Relaxed crystal structures

La2CdTe4 (Fd-3m), relaxed in r2SCAN+rVV10:
{"group": "Fd-3m", "origin": 2, "cell": {"a": 12.979}, "sites": [["Cd", "8a", 0.125, 0.125, 0.125], ["La", "16d", 0.5, 0.5, 0.5], ["Te", "32e", 0.252, 0.252, 0.252]]}

LiLaTe2 (P3m1), relaxed in r2SCAN+rVV10:
{"group": "P3m1", "cell": {"a": 4.602, "c": 7.523}, "sites": [["La", "1a", 0, 0, 0], ["Te", "1b", "1/3", "2/3", 0.2279], ["Te", "1c", "2/3", "1/3", 0.7404], ["Li", "1b", "1/3", "2/3", 0.5904]]}

Li6TlLa3Te8 (P-3m1), relaxed in r2SCAN+rVV10:
{"group": "P-3m1", "cell": {"a": 9.223, "c": 7.482}, "sites": [["Tl", "1a", 0, 0, 0], ["La", "3e", 0.5, 0, 0], ["Te", "6i", 0.1739, 0.8261, 0.2549], ["Te", "2d", "1/3", "2/3", 0.7525], ["Li", "6i", 0.164, 0.836, 0.6254]]}

KLa2AgTe4 (P2/m), relaxed in r2SCAN+rVV10:
{"group": "P2/m", "cell": {"a": 8.047, "b": 4.656, "c": 15.592, "beta": 100.44}, "sites": [["K", "1c", 0, 0, 0.5], ["K", "1h", 0.5, 0.5, 0.5], ["Ag", "2m", 0.1803, 0, 0.0657], ["La", "2m", 0.5719, 0, 0.2361], ["La", "2n", 0.0763, 0.5, 0.2331], ["Te", "2m", 0.8626, 0, 0.1193], ["Te", "2n", 0.3713, 0.5, 0.1152], ["Te", "2m", 0.2817, 0, 0.3529], ["Te", "2n", 0.782, 0.5, 0.3516]]}

Na3La4AgTe8 (R-3m), no spin, relaxed in r2SCAN+rVV10:
{"group": "R-3m", "cell": {"a": 9.217, "c": 21.775}, "sites": [["Ag", "3a", 0, 0, 0], ["Na", "9e", 0.5, 0, 0], ["La", "3b", 0, 0, 0.5], ["La", "9d", 0.5, 0, 0.5], ["Te", "6c", 0, 0, 0.2496], ["Te", "18h", 0.5017, 0.4983, 0.251]]}

Na3La4AgTe8 (R3m), relaxed in r2SCAN+rVV10:
{"group": "R3m", "cell": {"a": 9.241, "c": 22.13}, "sites": [["Na", "9b", 0.1649, 0.8351, 0], ["Ag", "3a", 0, 0, 0.6083], ["La", "3a", 0, 0, 0.1603], ["La", "9b", 0.1677, 0.8323, 0.4978], ["Te", "3a", 0, 0, 0.4167], ["Te", "3a", 0, 0, 0.9143], ["Te", "9b", 0.1651, 0.8349, 0.7489], ["Te", "9b", 0.1639, 0.8361, 0.2479]]}

Cs3La4AgTe8 (R3m), relaxed in r2SCAN:
{"group": "R3m", "cell": {"a": 9.463, "c": 27.223}, "sites": [["Cs", "9b", 0.1655, 0.8345, 0], ["Ag", "3a", 0, 0, 0.576], ["La", "3a", 0, 0, 0.1633], ["La", "9b", 0.1693, 0.8307, 0.4972], ["Te", "3a", 0, 0, 0.4342], ["Te", "3a", 0, 0, 0.8973], ["Te", "9b", 0.1679, 0.8321, 0.7673], ["Te", "9b", 0.1661, 0.8339, 0.2319]]}

KLa2AgTe4 (P21/c), relaxed in r2SCAN+rVV10:
{"group": "P2_1/c", "cell": {"a": 15.546, "b": 9.302, "c": 8.067, "beta": 99.65}, "sites": [["K", "4e", 0.5002, 0.1248, 0.2491], ["Ag", "4e", 0.0651, 0.876, 0.9452], ["La", "4e", 0.2364, 0.1227, 0.8306], ["La", "4e", 0.2326, 0.6267, 0.8309], ["Te", "4e", 0.1202, 0.1287, 0.1273], ["Te", "4e", 0.1144, 0.6211, 0.1241], ["Te", "4e", 0.3521, 0.8744, 0.0379], ["Te", "4e", 0.3523, 0.3751, 0.033]]}

CsLa2AgTe4 (P21/c), relaxed in r2SCAN+rVV10:
{"group": "P2_1/c", "cell": {"a": 16.317, "b": 9.337, "c": 8.097, "beta": 99.29}, "sites": [["Cs", "4e", 0.5003, 0.1248, 0.2488], ["Ag", "4e", 0.062, 0.8759, 0.9428], ["La", "4e", 0.2239, 0.1227, 0.8255], ["La", "4e", 0.2204, 0.6267, 0.8267], ["Te", "4e", 0.1143, 0.1281, 0.124], ["Te", "4e", 0.1085, 0.6218, 0.1218], ["Te", "4e", 0.3334, 0.8746, 0.0317], ["Te", "4e", 0.3337, 0.3749, 0.0263]]}

KLa2AgTe4 (P21/c), relaxed in r2SCAN:
{"group": "P2_1/c", "cell": {"a": 15.676, "b": 9.369, "c": 8.118, "beta": 99.67}, "sites": [["K", "4e", 0.5003, 0.1248, 0.2497], ["Ag", "4e", 0.0638, 0.8752, 0.9436], ["La", "4e", 0.2357, 0.123, 0.8298], ["La", "4e", 0.2332, 0.6263, 0.8313], ["Te", "4e", 0.1209, 0.1267, 0.1262], ["Te", "4e", 0.1166, 0.6236, 0.126], ["Te", "4e", 0.3508, 0.8753, 0.0371], ["Te", "4e", 0.3509, 0.3742, 0.0328]]}
